Relaxed surfaces of SnSO4 (Pnma)

Miller indices refer to the conventional cell with roughly a = 8.7 Å, b = 5.3 Å, c = 7.0 Å. A slab's termination, or an adsorbate's site, needn't be the most stable one. Unless it was free, the lattice is the bulk crystal's, which may come from another functional.

A (011) slab (80 O, 20 S and 20 Sn atoms), relaxed in r2SCAN+rVV10 with the first 48 atoms held:
120
Lattice="8.7225 0 0 0 8.8672 0 0 0 35.9166" pbc="T T F"
S 8.053 3.808 14.008
S 5.031 8.242 14.008
O 0.668 3.354 14.351
O 3.693 7.787 14.351
O 5.227 0.781 14.463
O 7.856 5.215 14.463
O 6.97 2.989 14.627
O 6.113 7.423 14.627
O 0.866 0.259 14.857
O 3.495 4.693 14.857
Sn 2.486 1.609 15.669
Sn 1.876 6.043 15.669
Sn 6.847 1.193 15.983
Sn 6.237 5.626 15.983
O 5.227 2.542 16.795
O 7.856 6.976 16.795
O 1.752 4.246 17.026
O 2.609 8.68 17.026
O 0.866 2.02 17.189
O 3.495 6.454 17.189
O 8.054 3.881 17.301
O 5.03 8.315 17.301
S 0.67 3.427 17.644
S 3.691 7.86 17.644
S 5.031 2.595 18.272
S 8.053 7.029 18.272
O 3.693 2.141 18.616
O 0.668 6.574 18.616
O 5.227 4.002 18.728
O 7.856 8.435 18.728
O 6.113 1.776 18.891
O 6.97 6.21 18.891
O 0.866 3.48 19.122
O 3.495 7.914 19.122
Sn 1.876 0.396 19.933
Sn 2.486 4.829 19.933
Sn 6.847 4.413 20.248
Sn 6.237 8.847 20.248
O 7.856 1.329 21.059
O 5.227 5.763 21.059
O 2.609 3.033 21.29
O 1.752 7.467 21.29
O 3.495 0.807 21.453
O 0.866 5.241 21.453
O 5.03 2.668 21.565
O 8.054 7.102 21.565
S 3.691 2.214 21.909
S 0.67 6.647 21.909
Sn 2.905 4.249 7.727
Sn 1.456 8.683 7.727
O 7.767 0.749 8.142
O 5.317 5.182 8.142
O 2.637 2.175 8.441
O 1.725 6.609 8.441
O 0.952 4.396 8.79
O 3.409 8.83 8.79
O 5.015 1.819 8.944
O 8.069 6.252 8.944
S 3.678 1.368 9.216
S 0.683 5.801 9.216
S 7.971 0.662 9.572
S 5.112 5.095 9.572
O 0.652 0.089 9.77
O 3.71 4.523 9.77
O 7.958 1.993 10.251
O 6.112 4.251 10.264
O 5.126 6.427 10.251
O 6.971 8.684 10.264
O 3.349 1.495 10.662
O 1.012 5.928 10.662
Sn 1.79 2.874 11.511
Sn 2.572 7.308 11.511
Sn 6.233 2.465 11.586
Sn 6.851 6.899 11.586
O 7.865 3.752 12.526
O 5.218 8.185 12.526
O 1.664 1.028 12.724
O 2.697 5.461 12.724
O 3.496 3.215 12.94
O 0.865 7.648 12.94
O 7.989 0.595 13.071
O 5.095 5.029 13.071
S 0.622 0.183 13.389
S 3.739 4.616 13.389
S 8.1 1.406 22.528
S 4.984 5.839 22.528
O 0.733 0.993 22.846
O 3.628 5.427 22.846
O 7.857 2.808 22.977
O 5.227 7.241 22.977
O 7.059 0.561 23.192
O 6.025 4.994 23.192
O 3.504 2.271 23.39
O 0.857 6.704 23.39
Sn 1.872 3.557 24.33
Sn 2.489 7.991 24.33
Sn 6.151 3.148 24.406
Sn 6.933 7.582 24.406
O 5.373 0.094 25.254
O 7.71 4.527 25.254
O 1.751 1.771 25.652
O 3.596 4.029 25.666
O 2.61 6.205 25.652
O 0.765 8.462 25.666
O 8.071 1.5 26.146
O 5.013 5.933 26.146
S 0.751 0.927 26.344
S 3.61 5.36 26.344
S 5.044 0.221 26.701
S 8.039 4.654 26.701
O 0.654 4.203 26.973
O 3.707 8.637 26.973
O 5.313 1.626 27.127
O 7.771 6.06 27.127
O 6.998 3.847 27.475
O 6.086 8.28 27.475
O 0.956 0.84 27.774
O 3.405 5.273 27.774
Sn 7.266 1.773 28.19
Sn 5.817 6.207 28.19
